Relaxed point defects in GaInTeO6 (P321)

Each is one defect in a periodic cell, named by the atoms that it adds and removes. Nearby atoms may have rearranged, and its site needn't be the most stable one. Unless it was free, the lattice is the bulk crystal's, which may come from another functional.

O in place of one Ga atom (Ga8In9O55Te9, charge -3), loosely relaxed in r2SCAN:
81
Lattice="8.6927 0 -4.6289 -4.3463 7.5281 -4.6289 4.3463 7.5281 4.6289" pbc="T T T"
O 4.264 5.94 -7.482
Te 1.605 7.546 -6.873
Te 5.725 9.88 -6.903
Te 5.789 5.119 -6.704
O 0.171 6.683 -5.872
O 7.255 9.327 -5.854
O 5.667 11.559 -5.891
O 7.238 4.325 -5.773
O 1.358 9.171 -5.849
O 4.467 4.092 -5.724
O 4.39 9.18 -5.68
O 5.817 6.673 -5.559
O 2.848 6.764 -5.598
In 2.796 10.252 -4.656
In 7.207 12.555 -4.72
In 7.25 2.427 -4.578
In 2.768 4.822 -4.607
In -1.544 7.495 -4.62
Ga 4.347 7.547 -4.593
In 7.5 7.581 -4.613
O 8.966 13.651 -4.256
O 4.349 5.911 -3.472
O 2.929 8.359 -3.477
O 5.756 8.395 -3.484
O 2.793 3.12 -3.369
O 5.698 3.517 -3.35
O 0.183 8.359 -3.381
O 8.945 8.469 -3.398
O 1.301 11.066 -3.435
O 7.235 0.755 -3.324
O 8.753 3.323 -3.297
O 7.203 5.839 -3.33
O 1.424 5.915 -3.322
O -2.944 8.384 -3.326
O 7.156 10.756 -3.346
O 4.406 10.883 -3.339
O 5.792 13.452 -3.293
O -1.513 5.805 -3.219
Te 10.331 7.545 -2.381
Ga -0.008 10.043 -2.398
Te 1.362 12.732 -2.406
Te 1.32 2.329 -2.337
Ga 4.334 2.51 -2.339
Ga 0.024 5.017 -2.268
Ga 8.702 5.031 -2.316
Te 5.707 5.174 -2.339
Te 1.612 7.557 -2.344
Te 5.71 9.915 -2.332
Ga 8.686 10.075 -2.315
Ga 4.34 12.582 -2.302
O 0.073 11.717 -1.402
O 2.832 1.724 -1.31
O 1.329 4.005 -1.288
O 4.391 4.209 -1.321
O 7.153 4.421 -1.283
O 0.25 6.686 -1.26
O 8.894 6.698 -1.327
O 11.575 6.748 -1.337
O 10.124 9.147 -1.325
O 1.425 9.179 -1.333
O 7.203 9.253 -1.32
O 5.636 11.533 -1.254
O 2.793 11.942 -1.299
O 0.029 1.632 -1.248
O 5.735 6.707 -1.176
O 2.916 6.762 -1.178
O 4.359 9.187 -1.179
Ga 4.335 7.558 -0.058
In 2.767 4.845 -0.016
In 7.469 7.514 -0.006
In 2.766 10.286 -0.006
O 4.37 5.9 1.009
O 2.898 8.365 1.018
O 5.739 8.419 0.999
O 7.257 5.699 1.14
O 1.335 5.941 1.177
O 4.418 10.927 1.24
O 2.796 3.156 1.253
O 8.897 8.394 1.278
O 1.302 11.122 1.327
O 5.872 6.784 3.121

O in place of one Ga atom (Ga8In9O55Te9, charge -2, atomic moments summing to 0.9 μB), loosely relaxed in r2SCAN:
81
Lattice="8.6927 0 -4.6289 -4.3463 7.5281 -4.6289 4.3463 7.5281 4.6289" pbc="T T T"
O 4.265 5.9 -7.581
Te 1.614 7.548 -6.881
Te 5.7 9.842 -6.934
Te 5.852 5.096 -6.662
O 0.199 6.68 -5.865
O 1.371 9.171 -5.858
O 7.228 9.326 -5.858
O 5.59 11.517 -5.917
O 4.456 4.134 -5.772
O 7.284 4.32 -5.744
O 4.373 9.161 -5.701
O 2.884 6.742 -5.645
O 5.798 6.677 -5.599
In 7.03 12.499 -4.776
In 7.245 2.403 -4.581
In 2.755 4.828 -4.597
In -1.434 7.537 -4.624
Ga 4.331 7.551 -4.587
In 7.495 7.589 -4.614
In 2.78 10.265 -4.647
O 8.983 13.561 -4.247
O 4.345 5.916 -3.482
O 2.921 8.368 -3.483
O 5.75 8.397 -3.493
O 2.798 3.116 -3.382
O 5.688 3.527 -3.369
O -2.929 8.345 -3.363
O 0.197 8.393 -3.362
O 8.949 8.464 -3.399
O 7.15 10.765 -3.363
O 1.287 11.092 -3.392
O 7.255 0.723 -3.342
O 8.745 3.298 -3.329
O 7.189 5.844 -3.347
O 1.426 5.947 -3.329
O 4.401 10.887 -3.342
O 5.78 13.446 -3.295
O -1.509 5.809 -3.208
Ga 8.673 5.018 -2.356
Te 10.33 7.536 -2.372
Ga -0.014 10.068 -2.356
Te 1.359 12.762 -2.374
Te 1.33 2.328 -2.335
Ga 4.343 2.517 -2.35
Ga 0.062 5.025 -2.275
Te 5.697 5.179 -2.341
Te 1.619 7.576 -2.325
Te 5.705 9.916 -2.334
Ga 8.685 10.073 -2.337
Ga 4.332 12.578 -2.291
O 1.524 14.322 -1.424
O 0.034 1.634 -1.254
O 2.851 1.74 -1.313
O 1.353 4.01 -1.297
O 4.394 4.211 -1.318
O 7.142 4.421 -1.291
O 0.251 6.695 -1.258
O 8.892 6.679 -1.331
O 11.561 6.732 -1.293
O 10.116 9.145 -1.324
O 1.425 9.197 -1.31
O 7.208 9.264 -1.332
O 5.638 11.534 -1.259
O 0.052 11.767 -1.333
O 2.79 11.952 -1.28
O 5.734 6.708 -1.174
O 2.921 6.771 -1.17
O 4.363 9.186 -1.175
In 2.78 4.841 -0.01
In 7.475 7.522 -0.017
Ga 4.342 7.558 -0.048
In 2.788 10.284 0.002
O 4.367 5.915 1.04
O 2.903 8.357 1.041
O 5.749 8.409 1.012
O 7.246 5.728 1.171
O 1.347 5.931 1.189
O 4.431 10.935 1.24
O 2.79 3.158 1.277
O 8.909 8.391 1.277
O 1.323 11.138 1.345

O in place of one Te atom (Ga9In9O55Te8, charge +2, atomic moments summing to 1.8 μB), loosely relaxed in r2SCAN:
81
Lattice="8.6927 0 -4.6289 -4.3463 7.5281 -4.6289 4.3463 7.5281 4.6289" pbc="T T T"
Te 5.733 5.242 -6.982
Te 1.639 7.557 -6.961
Te 5.664 9.816 -6.961
O 4.456 4.207 -5.967
O 7.202 9.125 -5.998
O 7.203 4.507 -5.929
O 0.241 6.68 -5.887
O 1.389 9.145 -5.876
O 5.672 11.452 -5.908
O 2.932 6.713 -5.816
O 5.768 6.727 -5.78
O 4.319 9.13 -5.772
In -1.361 7.474 -4.817
In 7.124 2.771 -4.672
In 2.85 4.754 -4.729
Ga 4.344 7.473 -4.715
In 2.754 10.295 -4.679
In 7.438 7.567 -4.553
In 7.086 12.383 -4.597
O 1.477 7.442 -3.606
O -2.971 8.336 -3.55
O 7.259 0.841 -3.499
O 4.351 5.906 -3.541
O 1.542 6.034 -3.463
O 2.687 8.124 -3.543
O 5.637 8.355 -3.523
O 8.739 13.468 -3.52
O 2.802 3.118 -3.398
O 8.776 3.338 -3.362
O 5.653 3.568 -3.371
O -1.496 10.515 -3.37
O 7.117 10.623 -3.402
O 7.202 5.837 -3.328
O -1.39 5.969 -3.309
O 8.924 8.381 -3.33
O 4.33 10.834 -3.332
O 1.262 11.032 -3.334
O 5.747 13.454 -3.328
Te 1.339 2.363 -2.351
Ga 4.348 2.535 -2.362
Ga 8.704 10.064 -2.385
Te 1.33 12.743 -2.358
Ga 8.707 5.017 -2.28
Ga 0.065 5.085 -2.327
Te 5.673 5.22 -2.334
Te 10.342 7.54 -2.305
Te 5.658 9.853 -2.329
Ga 4.318 12.555 -2.31
Ga -0.043 10.163 -2.167
O 2.85 1.743 -1.311
O 1.344 4.024 -1.333
O 4.389 4.216 -1.311
O 7.133 4.457 -1.275
O 1.57 7.348 -1.279
O 7.18 9.249 -1.329
O 10.131 9.18 -1.319
O 5.616 11.501 -1.296
O -0.001 11.838 -1.295
O 2.765 12.032 -1.255
O 0.009 1.674 -1.162
O 5.666 6.729 -1.151
O 8.955 6.659 -1.247
O 4.296 9.126 -1.166
O 1.306 14.272 -1.212
O 2.739 6.631 -1.065
O 11.611 6.756 -1.112
O 0.402 6.563 -1.04
O 1.197 9.43 -1.021
In 7.464 7.548 -0.039
Ga 4.328 7.556 0.031
Ga 12.978 7.567 -0.018
In 2.833 10.292 -0.009
In 2.782 4.71 0.07
O 4.344 5.898 1.089
O 2.918 8.329 1.108
O 5.732 8.383 1.105
O 4.44 10.946 1.25
O 1.348 11.141 1.244
O 7.182 5.829 1.26
O 1.466 5.89 1.344
O 8.926 8.406 1.267

O in place of one Te atom (Ga9In9O55Te8, charge +4, atomic moments summing to 1.8 μB), loosely relaxed in r2SCAN:
81
Lattice="8.6927 0 -4.6289 -4.3463 7.5281 -4.6289 4.3463 7.5281 4.6289" pbc="T T T"
Te 5.745 5.268 -6.981
Te 1.637 7.567 -6.966
Te 5.632 9.829 -6.944
O 4.469 4.218 -5.964
O 7.201 4.524 -5.899
O 0.243 6.695 -5.893
O 7.137 9.12 -5.936
O 1.399 9.155 -5.88
O 5.643 11.493 -5.919
O 2.917 6.718 -5.804
O 5.735 6.739 -5.776
O 4.277 9.152 -5.764
In -1.34 7.49 -4.791
In 7.122 2.765 -4.689
In 2.862 4.738 -4.724
Ga 4.319 7.485 -4.727
In 2.719 10.354 -4.669
Ga 8.67 0.044 -4.604
In 7.35 7.517 -4.586
In 7.056 12.4 -4.565
O 9.033 8.716 -3.897
O 1.41 7.415 -3.599
O 2.577 8.088 -3.554
O 7.249 0.852 -3.525
O 4.327 5.923 -3.511
O 1.511 6.04 -3.478
O 5.605 8.346 -3.528
O -2.965 8.353 -3.526
O 8.731 13.489 -3.489
O 2.813 3.115 -3.39
O 8.783 3.351 -3.388
O 5.658 3.576 -3.391
O 7.213 5.842 -3.365
O 7.087 10.65 -3.408
O -1.36 6 -3.261
O -1.48 10.496 -3.28
O 4.312 10.83 -3.314
O 5.712 13.476 -3.35
O 1.285 10.868 -3.104
Ga 4.362 2.534 -2.368
Te 5.686 5.221 -2.35
Ga 8.686 10.153 -2.426
Te 1.367 2.345 -2.331
Ga 0.054 5.034 -2.301
Ga 8.715 5.03 -2.341
Te 10.489 7.499 -2.323
Te 5.646 9.841 -2.338
Ga 4.327 12.553 -2.284
Te 1.34 12.721 -2.293
Ga -0.11 10.163 -1.943
O 8.914 6.797 -1.464
O 10.115 9.17 -1.493
O 7.23 9.188 -1.438
O 2.871 1.756 -1.285
O 1.363 4.015 -1.321
O 4.453 4.191 -1.288
O 7.158 4.489 -1.296
O 5.621 11.475 -1.28
O 0.002 1.654 -1.173
O 5.714 6.729 -1.16
O 1.707 7.251 -1.181
O 4.276 9.09 -1.171
O -0.012 11.874 -1.218
O 2.785 12.021 -1.198
O 1.326 14.273 -1.191
O 2.799 6.484 -1.07
O 0.484 6.581 -1.076
O 11.639 6.748 -1.082
O 0.952 9.321 -0.467
Ga 4.434 7.514 0.037
In 7.504 7.535 -0.03
In 2.876 10.298 0.022
In 2.849 4.591 0.093
O 4.383 5.834 1.098
O 3 8.284 1.074
O 5.784 8.373 1.103
O 8.942 8.42 1.243
O 1.385 11.195 1.249
O 7.175 5.762 1.266
O 1.511 5.911 1.282
O 4.462 10.927 1.27

O in place of one Te atom (Ga9In9O55Te8, charge -2), loosely relaxed in r2SCAN:
81
Lattice="8.6927 0 -4.6289 -4.3463 7.5281 -4.6289 4.3463 7.5281 4.6289" pbc="T T T"
Te 1.682 7.544 -6.971
Te 5.724 9.874 -6.989
Te 5.686 5.218 -6.906
O 0.249 6.696 -5.964
O 1.41 9.144 -5.959
O 4.397 4.223 -5.882
O 7.194 4.473 -5.886
O 4.409 9.177 -5.854
O 7.19 9.27 -5.918
O 5.692 11.522 -5.93
O 2.957 6.73 -5.826
O 5.739 6.732 -5.733
In 7.177 2.734 -4.657
In -1.193 7.456 -4.656
In 2.761 4.879 -4.571
Ga -4.318 7.523 -4.619
Ga 4.302 7.595 -4.601
In 7.476 7.609 -4.601
In 2.795 10.227 -4.628
In 7.133 12.343 -4.608
O 2.991 8.449 -3.659
O 1.194 5.772 -3.591
O 7.308 0.819 -3.519
O 4.388 5.913 -3.495
O -2.898 8.356 -3.538
O 5.777 8.374 -3.493
O 8.715 13.447 -3.485
O 2.8 3.078 -3.389
O 8.803 3.372 -3.389
O 5.678 3.552 -3.403
O 7.173 10.637 -3.351
O 4.466 10.906 -3.355
O -1.537 5.812 -3.341
O 7.226 5.833 -3.333
O 8.923 8.375 -3.279
O 1.326 11.069 -3.314
O 5.801 13.446 -3.345
O 0.186 8.304 -3.197
Ga 4.36 2.499 -2.381
Ga 0.032 4.97 -2.41
Te 1.355 2.291 -2.336
Ga 8.709 5.029 -2.277
Te 5.702 5.186 -2.327
O 0.981 7.515 -2.305
Te 10.363 7.521 -2.29
Te 5.696 9.87 -2.304
Ga 8.708 10.056 -2.3
Ga 4.382 12.543 -2.287
Te 1.38 12.724 -2.295
Ga 0.065 10.065 -2.227
O 0.164 6.736 -1.426
O 2.877 1.672 -1.321
O 1.299 3.943 -1.311
O 4.46 4.137 -1.31
O 7.166 4.393 -1.286
O 7.21 9.245 -1.281
O 10.148 9.156 -1.276
O 5.672 11.506 -1.262
O 8.971 6.655 -1.217
O 0.07 11.779 -1.249
O 2.833 11.967 -1.238
O 0.04 1.6 -1.122
O 5.788 6.68 -1.136
O 11.642 6.729 -1.105
O 4.378 9.136 -1.143
O 1.422 14.239 -1.117
O 2.99 6.574 -0.975
O 1.206 9.266 -1.022
Ga 4.284 7.455 -0.057
In 2.799 4.811 -0.017
In 7.465 7.521 0.004
In 2.744 10.178 -0.036
O 5.727 8.316 1.112
O 4.418 5.889 1.191
O 2.949 8.317 1.192
O 8.975 8.396 1.21
O 2.872 3.094 1.253
O 7.235 5.803 1.296
O 1.41 5.921 1.314
O 4.358 10.759 1.286
O 1.315 11.095 1.326

O in place of one Te atom (Ga9In9O55Te8, charge -4), loosely relaxed in r2SCAN:
81
Lattice="8.6927 0 -4.6289 -4.3463 7.5281 -4.6289 4.3463 7.5281 4.6289" pbc="T T T"
Te 1.676 7.538 -7.018
Te 5.707 9.86 -6.973
Te 5.69 5.237 -6.873
O 0.221 6.719 -6.069
O 1.445 9.175 -6.079
O 7.168 9.201 -5.969
O 4.359 4.244 -5.869
O 7.2 4.487 -5.872
O 4.371 9.163 -5.871
O 5.649 11.498 -5.887
O 2.947 6.764 -5.843
O 5.756 6.735 -5.691
In 7.185 2.745 -4.665
In 7.627 7.61 -4.681
In 2.687 4.911 -4.592
Ga -4.27 7.525 -4.626
In -1.037 7.537 -4.567
Ga 4.333 7.601 -4.6
In 2.668 10.125 -4.578
In 7.16 12.322 -4.632
O 1.089 5.735 -3.739
O 7.307 0.81 -3.566
O -2.924 8.381 -3.555
O 3.167 8.476 -3.554
O 0.298 8.626 -3.607
O 4.369 5.908 -3.492
O 5.87 8.348 -3.522
O 8.724 13.461 -3.473
O 2.772 3.072 -3.443
O 8.778 3.382 -3.379
O 5.654 3.56 -3.423
O 7.166 10.631 -3.369
O 4.436 10.914 -3.393
O 5.822 13.427 -3.383
O 7.228 5.842 -3.304
O -1.538 5.896 -3.261
O 1.308 11.14 -3.327
O 8.898 8.341 -3.197
Te 1.328 2.303 -2.366
Ga 4.321 2.493 -2.419
Ga 0.074 5.049 -2.445
Te 5.654 9.84 -2.358
Te 5.689 5.181 -2.341
Te 10.355 7.519 -2.262
Ga 0.135 9.878 -2.336
Ga 8.679 10.069 -2.303
Ga 4.365 12.542 -2.311
Te 1.347 12.76 -2.303
Ga 8.684 5.009 -2.246
O 1.674 7.159 -1.545
O 2.847 1.682 -1.377
O 1.311 3.935 -1.339
O 4.399 4.153 -1.334
O 7.113 4.37 -1.265
O 7.174 9.248 -1.292
O 10.157 9.175 -1.281
O 5.643 11.462 -1.31
O 0.016 11.869 -1.322
O 2.819 12.002 -1.255
O 8.967 6.636 -1.187
O 0.026 1.595 -1.144
O 0.477 6.469 -1.084
O 5.694 6.684 -1.144
O 11.654 6.749 -1.106
O 4.344 9.123 -1.132
O 1.463 14.277 -1.127
O 2.88 6.513 -1.042
O 1.01 9.436 -0.83
In 2.674 10.216 -0.063
In 2.766 4.713 0.037
Ga 4.273 7.51 -0.018
In 7.434 7.532 -0.023
O 4.369 5.919 1.109
O 2.896 8.283 1.135
O 5.704 8.307 1.097
O 8.972 8.403 1.145
O 2.803 3.135 1.313
O 7.2 5.829 1.266
O 4.285 10.726 1.308
O 1.451 5.893 1.38
O 1.304 11.132 1.368

O in place of one Te atom (Ga9In9O55Te8, charge +3, atomic moments summing to 0.9 μB), loosely relaxed in r2SCAN:
81
Lattice="8.6927 0 -4.6289 -4.3463 7.5281 -4.6289 4.3463 7.5281 4.6289" pbc="T T T"
Te 5.745 5.276 -6.967
Te 1.634 7.555 -6.967
Te 5.635 9.835 -6.951
O 4.459 4.23 -5.955
O 7.145 9.112 -5.955
O 7.218 4.542 -5.908
O 0.234 6.673 -5.909
O 1.38 9.138 -5.89
O 5.658 11.494 -5.91
O 2.918 6.705 -5.831
O 5.716 6.75 -5.771
O 4.295 9.148 -5.777
In -1.324 7.484 -4.792
In 7.137 2.778 -4.698
In 2.838 4.768 -4.71
Ga 4.281 7.492 -4.681
Ga 8.672 0.048 -4.608
In 7.365 7.48 -4.613
In 2.711 10.279 -4.646
In 7.067 12.405 -4.561
O 9.022 8.722 -3.879
O 7.244 0.851 -3.527
O 4.364 5.886 -3.527
O 1.541 6.045 -3.452
O 1.486 7.471 -3.529
O 2.737 8.144 -3.522
O 5.635 8.347 -3.532
O -2.959 8.361 -3.541
O 8.737 13.49 -3.497
O 2.809 3.106 -3.406
O 8.787 3.357 -3.389
O 5.67 3.551 -3.387
O 7.216 5.82 -3.351
O 7.094 10.659 -3.407
O 5.703 13.471 -3.368
O -1.372 6.011 -3.268
O -1.481 10.515 -3.291
O 4.322 10.825 -3.326
O 1.284 10.866 -3.101
Te 1.354 2.343 -2.352
Ga 4.353 2.525 -2.376
Ga 8.685 10.166 -2.413
Ga 8.719 5.024 -2.318
Ga 0.102 5.088 -2.325
Te 5.687 5.192 -2.339
Te 10.473 7.506 -2.327
Te 5.654 9.841 -2.34
Ga 4.321 12.538 -2.3
Te 1.332 12.723 -2.302
Ga -0.109 10.167 -1.955
O 8.901 6.808 -1.46
O 10.112 9.174 -1.481
O 7.231 9.194 -1.432
O 2.86 1.731 -1.309
O 1.354 3.987 -1.321
O 4.444 4.171 -1.287
O 7.158 4.453 -1.278
O 5.625 11.478 -1.291
O -0.007 1.65 -1.181
O 5.711 6.713 -1.163
O 4.288 9.109 -1.161
O -0.02 11.882 -1.225
O 2.779 12.021 -1.203
O 1.331 14.275 -1.193
O 2.804 6.496 -1.107
O 11.63 6.759 -1.081
O 1.66 7.278 -1.129
O 0.451 6.526 -1.027
O 0.932 9.372 -0.456
Ga 4.371 7.49 -0.017
In 7.474 7.541 -0.027
In 2.87 10.302 0.028
In 2.823 4.621 0.066
O 4.377 5.83 1.092
O 2.992 8.293 1.085
O 5.746 8.368 1.087
O 8.933 8.406 1.238
O 7.168 5.764 1.262
O 1.517 5.905 1.308
O 4.455 10.942 1.261
O 1.386 11.205 1.266

O in place of one Te atom (Ga9In9O55Te8, charge +1, atomic moments summing to 0.9 μB), loosely relaxed in r2SCAN:
81
Lattice="8.6927 0 -4.6289 -4.3463 7.5281 -4.6289 4.3463 7.5281 4.6289" pbc="T T T"
Te 5.732 5.258 -6.952
Te 1.63 7.55 -6.975
Te 5.684 9.812 -6.95
O 7.201 9.114 -5.983
O 4.444 4.22 -5.945
O 7.224 4.534 -5.918
O 0.207 6.675 -5.938
O 2.947 6.716 -5.864
O 1.369 9.148 -5.912
O 5.686 11.456 -5.908
O 4.327 9.14 -5.78
O 5.74 6.734 -5.743
In -1.332 7.499 -4.799
In 7.139 2.788 -4.676
In 2.811 4.801 -4.709
Ga 4.285 7.507 -4.653
In 7.453 7.548 -4.565
In 2.736 10.239 -4.65
In 7.102 12.383 -4.595
O 1.446 7.451 -3.874
O 2.696 8.176 -3.556
O 7.255 0.848 -3.511
O 4.346 5.908 -3.505
O 1.513 6.039 -3.489
O -2.964 8.339 -3.55
O 5.656 8.359 -3.513
O 8.746 13.469 -3.519
O 2.789 3.123 -3.415
O 8.802 3.343 -3.365
O 5.653 3.568 -3.377
O -1.463 10.499 -3.354
O 7.125 10.626 -3.392
O 7.209 5.827 -3.31
O -1.408 5.996 -3.293
O 8.902 8.368 -3.291
O 4.338 10.831 -3.337
O 1.269 11.036 -3.313
O 5.745 13.448 -3.348
Te 1.328 2.378 -2.36
Ga 4.333 2.537 -2.383
Ga 0.089 5.135 -2.359
Ga 8.705 10.071 -2.366
Ga 8.703 5.009 -2.259
Te 5.674 5.21 -2.321
Te 10.336 7.534 -2.293
Te 5.661 9.852 -2.324
Ga 4.315 12.546 -2.325
Te 1.324 12.752 -2.341
Ga 0.006 10.122 -2.127
O 1.631 7.318 -1.391
O 2.841 1.754 -1.319
O 1.344 4.04 -1.347
O 4.389 4.202 -1.306
O 7.128 4.422 -1.265
O 10.134 9.181 -1.307
O 7.18 9.258 -1.314
O 5.614 11.502 -1.303
O 0 11.841 -1.292
O 2.767 12.028 -1.253
O 0.013 1.678 -1.155
O 8.955 6.649 -1.225
O 4.302 9.125 -1.164
O 1.322 14.283 -1.203
O 0.432 6.589 -1.056
O 5.679 6.72 -1.137
O 11.616 6.757 -1.109
O 2.799 6.614 -1.016
O 1.181 9.331 -0.988
Ga 4.312 7.548 0.024
In 7.453 7.544 -0.033
Ga 12.99 7.567 -0.014
In 2.774 10.264 -0.032
In 2.779 4.698 0.085
O 4.346 5.895 1.097
O 2.913 8.329 1.13
O 5.717 8.386 1.104
O 8.921 8.408 1.246
O 4.41 10.944 1.247
O 7.173 5.817 1.255
O 1.346 11.15 1.278
O 1.461 5.884 1.356

O in place of one Te atom (Ga9In9O55Te8, charge +5, atomic moments summing to 0.9 μB), loosely relaxed in r2SCAN:
81
Lattice="8.6927 0 -4.6289 -4.3463 7.5281 -4.6289 4.3463 7.5281 4.6289" pbc="T T T"
Ga 4.341 7.558 -9.219
Te 5.739 5.251 -6.98
Te 1.639 7.554 -6.971
Te 5.621 9.832 -6.971
O 7.179 9.112 -6.023
O 4.475 4.222 -5.931
O 7.192 4.516 -5.891
O 0.251 6.675 -5.894
O 1.407 9.143 -5.879
O 5.661 11.487 -5.932
O 2.905 6.701 -5.804
O 5.699 6.733 -5.8
O 4.293 9.143 -5.771
In -1.323 7.477 -4.793
In 7.122 2.758 -4.672
In 2.851 4.746 -4.691
Ga 4.288 7.476 -4.724
In 2.752 10.354 -4.694
In 7.28 7.506 -4.629
In 7.071 12.346 -4.547
O 9 8.747 -4.005
O 2.615 8.113 -3.56
O 7.257 0.837 -3.534
O 4.321 5.928 -3.501
O 1.499 6.102 -3.473
O 1.439 7.472 -3.514
O -2.954 8.343 -3.533
O 5.595 8.34 -3.528
O 8.733 13.454 -3.5
O 2.824 3.118 -3.368
O 8.761 3.357 -3.385
O 5.664 3.587 -3.38
O 7.126 10.588 -3.403
O 5.716 13.465 -3.364
O 7.217 5.867 -3.349
O -1.364 5.985 -3.257
O 4.336 10.817 -3.316
O 1.3 10.875 -3.159
Ga 4.379 2.535 -2.358
Te 1.386 2.351 -2.305
Ga 0.048 5.036 -2.28
Ga 8.717 5.036 -2.342
Te 5.688 5.233 -2.34
Te 10.531 7.462 -2.268
Te 5.652 9.823 -2.328
Ga 8.68 10.154 -2.321
Ga 4.344 12.54 -2.293
Te 1.349 12.714 -2.295
Ga -0.153 10.195 -2.132
O 10.122 9.144 -1.483
O 8.943 6.778 -1.436
O 7.236 9.154 -1.421
O 2.888 1.758 -1.266
O 1.357 4.025 -1.298
O 4.456 4.207 -1.282
O 7.166 4.51 -1.291
O 5.641 11.463 -1.28
O -0.001 1.64 -1.177
O 2.687 6.581 -1.157
O 1.595 7.306 -1.172
O 4.273 9.091 -1.154
O 0.017 11.814 -1.222
O 2.793 12.003 -1.211
O 1.336 14.255 -1.189
O 0.417 6.593 -1.06
O 5.702 6.739 -1.147
O 11.689 6.692 -1.067
O 0.901 9.364 -0.411
In 7.508 7.508 -0.012
In 2.853 4.657 0.05
Ga 4.45 7.538 0.068
In 2.941 10.34 0.054
O 4.369 5.857 1.112
O 2.95 8.283 1.054
O 5.791 8.382 1.125
O 8.951 8.419 1.243
O 2.809 3.001 1.268
O 7.18 5.746 1.263
O 1.508 5.938 1.265
O 4.504 10.952 1.283
O 1.376 11.144 1.274

O in place of one Te atom (Ga9In9O55Te8, charge -1, atomic moments summing to 0.7 μB), loosely relaxed in r2SCAN:
81
Lattice="8.6927 0 -4.6289 -4.3463 7.5281 -4.6289 4.3463 7.5281 4.6289" pbc="T T T"
Te 1.675 7.553 -6.961
Te 5.724 9.865 -6.969
Te 5.687 5.207 -6.912
O 0.239 6.714 -5.977
O 4.388 4.226 -5.875
O 7.187 4.461 -5.892
O 1.425 9.159 -5.921
O 7.169 9.268 -5.886
O 5.676 11.525 -5.932
O 4.384 9.183 -5.822
O 5.754 6.721 -5.733
O 2.931 6.786 -5.746
In 7.177 2.737 -4.659
Ga 4.374 7.568 -4.66
In 2.8 10.299 -4.656
In 2.747 4.851 -4.578
Ga -4.318 7.518 -4.613
In -1.191 7.456 -4.641
In 7.516 7.611 -4.615
In 7.137 12.339 -4.614
O 1.163 5.704 -3.642
O 2.978 8.417 -3.637
O 7.307 0.822 -3.505
O 4.352 5.955 -3.459
O -2.918 8.351 -3.512
O 5.753 8.363 -3.506
O 8.695 13.453 -3.464
O 2.806 3.067 -3.375
O 8.805 3.359 -3.381
O 5.674 3.569 -3.391
O -1.552 5.803 -3.352
O 7.229 5.851 -3.356
O 7.164 10.628 -3.354
O 8.927 8.363 -3.267
O 4.432 10.87 -3.347
O 1.324 11.064 -3.326
O 5.818 13.444 -3.329
O 0.175 8.308 -3.196
Ga 4.359 2.515 -2.36
Ga 0.027 4.969 -2.426
Te 1.361 2.298 -2.316
Ga 8.719 5.033 -2.315
Te 5.715 5.214 -2.349
O 0.967 7.501 -2.317
Te 10.371 7.52 -2.3
Te 5.705 9.853 -2.31
Ga 8.706 10.048 -2.299
Ga 4.381 12.548 -2.285
Te 1.378 12.726 -2.302
Ga 0.074 10.043 -2.191
O 0.164 6.718 -1.433
O 2.883 1.688 -1.295
O 1.313 3.955 -1.296
O 4.444 4.192 -1.318
O 7.168 4.431 -1.304
O 7.21 9.229 -1.282
O 10.169 9.154 -1.288
O 5.656 11.479 -1.276
O 0.052 11.805 -1.279
O 8.991 6.637 -1.237
O 4.351 9.1 -1.189
O 2.833 11.983 -1.246
O 0.04 1.591 -1.12
O 5.768 6.695 -1.139
O 11.646 6.732 -1.116
O 1.416 14.247 -1.131
O 2.985 6.613 -1.008
O 1.198 9.305 -0.977
In 2.819 4.745 0.027
Ga 4.372 7.498 0.005
In 7.505 7.515 -0.002
In 2.739 10.204 -0.03
O 2.942 8.268 1.122
O 5.763 8.318 1.119
O 4.415 5.89 1.154
O 8.991 8.42 1.222
O 2.878 3.066 1.277
O 7.233 5.796 1.277
O 1.435 5.923 1.266
O 4.352 10.724 1.305
O 1.293 11.096 1.327
